Relaxed point defects in LiMnPO4 (I212121)

Each is one defect in a periodic cell, named by the atoms that it adds and removes. Nearby atoms may have rearranged, and its site needn't be the most stable one. Unless it was free, the lattice is the bulk crystal's, which may come from another functional.

One interstitial H atom (HLi4Mn4O16P4, net moment 1 μB), relaxed in r2SCAN+U with the lattice free:
29
Lattice="6.2899 0 0 0 7.0801 -0.3704 0 -0.3828 7.0721" pbc="T T T"
Mn 1.41 5.961 -0.092
O 3.243 3.345 0.337
O 3.133 0.052 0.526
Li 6.182 1.917 0.526
O 4.904 5.725 1.208
O 1.486 4.723 1.543
O 1.486 2.187 1.644
P 2.356 3.455 1.594
P 4.035 -0.085 1.779
O 4.904 1.185 1.98
Li 6.182 4.993 2.661
O 3.133 6.859 2.662
O 3.243 3.565 2.85
Mn 1.41 0.949 3.279
Mn 4.488 2.301 3.75
O 0.112 6.668 3.678
O 0.026 3.31 3.855
Li 3.054 5.246 3.851
O 1.776 1.989 5.047
O 4.644 5.553 5.016
P 0.908 3.264 5.13
H 4.087 3.264 5.13
O 4.644 0.975 5.244
O 1.776 4.539 5.213
P 5.538 -0.276 5.315
Li 3.054 1.281 6.408
O 0.026 3.217 6.404
Mn 4.488 4.227 6.51
O 0.112 -0.141 6.581
